Relaxed structures: P-3m1 SnS2(0001) on P63/mmc YCuO2(11-20)

6 cells of SnS2(0001) on 1 of YCuO2(11-20), with [1-100] along [1-100]; the film is strained by +3.2% and −4.0% in the plane and +0.4% along its normal. The learned potential PET-MAD placed the film on the substrate, for up to three pairs of terminations. DFT then relaxed up to 6 Å on each side of the interface, with the rest of the substrate held and the rest of the film rigid, and the same atoms of each slab alone.

The interface (22 Cu, 44 O, 48 S, 24 Sn and 22 Y atoms), relaxed in r2SCAN+rVV10:
160
Lattice="6.0948 0 0 0 11.3472 0 0 0 56" pbc="T T F"
O 4.213 1.042 7.609
O 4.219 4.618 7.619
O 1.883 6.714 7.611
O 1.874 10.29 7.622
Cu 4.247 2.83 7.715
Y 6.092 5.678 7.675
Cu 1.859 8.502 7.718
Y 6.092 11.343 7.678
Y 3.046 0 9.178
Y 3.046 5.668 9.178
O 0.992 1.038 9.275
Cu 0.941 2.838 9.316
O 0.99 4.637 9.276
O 5.099 6.71 9.277
Cu 5.145 8.509 9.321
O 5.1 10.308 9.281
O 4.061 1.022 11.024
Cu 4.072 2.836 11.009
O 4.062 4.65 11.027
O 2.033 6.694 11.024
Cu 2.027 8.509 11.008
O 2.033 10.323 11.025
Y 0 0.001 11.07
Y 6.094 5.674 11.069
Y 3.047 0 12.787
O 1.016 1.024 12.787
Cu 1.016 2.837 12.787
O 1.016 4.649 12.787
Y 3.047 5.674 12.787
O 5.079 6.698 12.787
Cu 5.079 8.51 12.787
O 5.079 10.323 12.787
Y 0 0 14.546
O 4.063 1.024 14.546
Cu 4.063 2.837 14.546
O 4.063 4.649 14.546
Y 0 5.674 14.546
O 2.032 6.698 14.546
Cu 2.032 8.51 14.546
O 2.032 10.323 14.546
Y 3.047 0 16.306
O 1.016 1.024 16.306
Cu 1.016 2.837 16.306
O 1.016 4.649 16.306
Y 3.047 5.674 16.306
O 5.079 6.698 16.306
Cu 5.079 8.51 16.306
O 5.079 10.323 16.306
Y 0 0 18.065
O 4.063 1.024 18.065
Cu 4.063 2.837 18.065
O 4.063 4.649 18.065
Y 0 5.674 18.065
O 2.032 6.698 18.065
Cu 2.032 8.51 18.065
O 2.032 10.323 18.065
Y 3.047 0 19.825
O 1.016 1.024 19.825
Cu 1.016 2.837 19.825
O 1.016 4.649 19.825
Y 3.047 5.674 19.825
O 5.079 6.698 19.825
Cu 5.079 8.51 19.825
O 5.079 10.323 19.825
O 4.071 1.026 21.562
Cu 4.09 2.834 21.611
O 4.072 4.642 21.558
Y 0.001 5.673 21.575
O 2.029 6.699 21.566
Cu 2.015 8.508 21.629
O 2.028 10.317 21.562
Y 0.001 11.345 21.575
Cu 0.916 2.832 23.336
Cu 5.168 8.506 23.327
O 5.108 10.298 23.346
Y 3.05 0.002 23.397
O 0.986 1.04 23.354
O 0.986 4.624 23.35
Y 3.051 5.658 23.397
O 5.108 6.714 23.35
Cu 1.878 8.501 24.726
Cu 4.245 2.828 24.773
O 4.228 1.06 24.887
O 4.233 4.596 24.881
O 1.88 6.735 24.879
O 1.876 10.268 24.874
Y 0.002 5.674 25.02
Y 0.002 11.334 25.02
S 1.524 0.944 27.522
S 1.523 4.707 27.522
S 4.638 6.627 27.541
S 1.533 8.5 27.536
S 4.638 10.372 27.541
S 4.609 2.826 27.589
Sn 2.525 6.62 28.992
Sn 2.526 10.379 28.992
Sn 5.591 0.94 29.083
Sn 2.545 2.826 29.053
Sn 5.591 4.711 29.083
Sn 5.608 8.499 29.073
S 3.497 0.903 30.484
S 0.5 2.826 30.537
S 3.496 4.748 30.484
S 0.5 6.595 30.517
S 3.518 8.499 30.469
S 0.5 10.404 30.517
S 5.833 0.934 33.55
S 2.785 2.825 33.55
S 5.833 4.716 33.55
S 2.785 6.607 33.55
S 5.833 8.499 33.55
S 2.785 10.39 33.55
Sn 3.796 0.934 35.022
Sn 0.748 2.826 35.022
Sn 3.796 4.717 35.022
Sn 0.748 6.608 35.022
Sn 3.796 8.499 35.022
Sn 0.748 10.39 35.022
S 1.758 0.934 36.491
S 4.805 2.825 36.491
S 1.758 4.716 36.491
S 4.805 6.607 36.491
S 1.758 8.499 36.491
S 4.805 10.39 36.491
S 5.833 0.934 39.505
S 2.785 2.825 39.505
S 5.833 4.716 39.505
S 2.785 6.607 39.505
S 5.833 8.499 39.505
S 2.785 10.39 39.505
Sn 3.796 0.934 40.977
Sn 0.748 2.826 40.977
Sn 3.796 4.717 40.977
Sn 0.748 6.608 40.977
Sn 3.796 8.499 40.977
Sn 0.748 10.39 40.977
S 1.758 0.934 42.446
S 4.805 2.825 42.446
S 1.758 4.716 42.446
S 4.805 6.607 42.446
S 1.758 8.499 42.446
S 4.805 10.39 42.446
S 5.736 0.939 45.451
S 2.689 2.83 45.451
S 5.736 4.721 45.451
S 2.689 6.612 45.451
S 5.736 8.503 45.451
S 2.689 10.395 45.451
Sn 3.697 0.94 46.92
Sn 0.65 2.831 46.92
Sn 3.697 4.722 46.92
Sn 0.65 6.614 46.92
Sn 3.697 8.505 46.92
Sn 0.65 10.396 46.92
S 1.656 0.94 48.391
S 4.704 2.831 48.391
S 1.656 4.722 48.391
S 4.704 6.613 48.391
S 1.656 8.504 48.391
S 4.704 10.396 48.391

The strained slab of P-3m1 SnS2(0001) alone (48 S and 24 Sn atoms), relaxed in r2SCAN+rVV10:
72
Lattice="6.0948 0 0 0 11.3472 0 0 0 34.56" pbc="T T F"
S 1.54 0.925 6.863
S 4.588 2.819 6.864
S 1.539 4.71 6.864
S 4.586 6.601 6.865
S 1.54 8.492 6.864
S 4.588 10.381 6.864
Sn 5.596 0.927 8.332
Sn 2.548 2.818 8.332
Sn 5.595 4.709 8.332
Sn 2.547 6.601 8.332
Sn 5.597 8.491 8.332
Sn 2.549 10.383 8.332
S 3.556 0.927 9.802
S 0.51 2.818 9.802
S 3.555 4.709 9.803
S 0.507 6.599 9.805
S 3.556 8.491 9.802
S 0.51 10.385 9.803
S 5.743 0.929 12.856
S 2.696 2.82 12.856
S 5.743 4.711 12.856
S 2.696 6.602 12.856
S 5.743 8.494 12.856
S 2.696 10.385 12.856
Sn 3.706 0.929 14.327
Sn 0.659 2.821 14.327
Sn 3.706 4.712 14.327
Sn 0.659 6.603 14.327
Sn 3.706 8.494 14.327
Sn 0.659 10.385 14.327
S 1.669 0.929 15.797
S 4.716 2.82 15.797
S 1.669 4.711 15.797
S 4.716 6.602 15.797
S 1.669 8.494 15.797
S 4.716 10.385 15.797
S 5.743 0.929 18.811
S 2.696 2.82 18.811
S 5.743 4.711 18.811
S 2.696 6.602 18.811
S 5.743 8.494 18.811
S 2.696 10.385 18.811
Sn 3.706 0.929 20.282
Sn 0.659 2.821 20.282
Sn 3.706 4.712 20.282
Sn 0.659 6.603 20.282
Sn 3.706 8.494 20.282
Sn 0.659 10.385 20.282
S 1.669 0.929 21.752
S 4.716 2.82 21.752
S 1.669 4.711 21.752
S 4.716 6.602 21.752
S 1.669 8.494 21.752
S 4.716 10.385 21.752
S 5.647 0.934 24.757
S 2.6 2.825 24.757
S 5.647 4.716 24.757
S 2.6 6.607 24.757
S 5.647 8.498 24.757
S 2.6 10.39 24.757
Sn 3.608 0.935 26.226
Sn 0.561 2.826 26.226
Sn 3.608 4.717 26.226
Sn 0.561 6.609 26.226
Sn 3.608 8.5 26.226
Sn 0.561 10.391 26.226
S 1.567 0.934 27.697
S 4.614 2.826 27.697
S 1.567 4.717 27.697
S 4.614 6.608 27.697
S 1.567 8.499 27.697
S 4.614 10.39 27.697
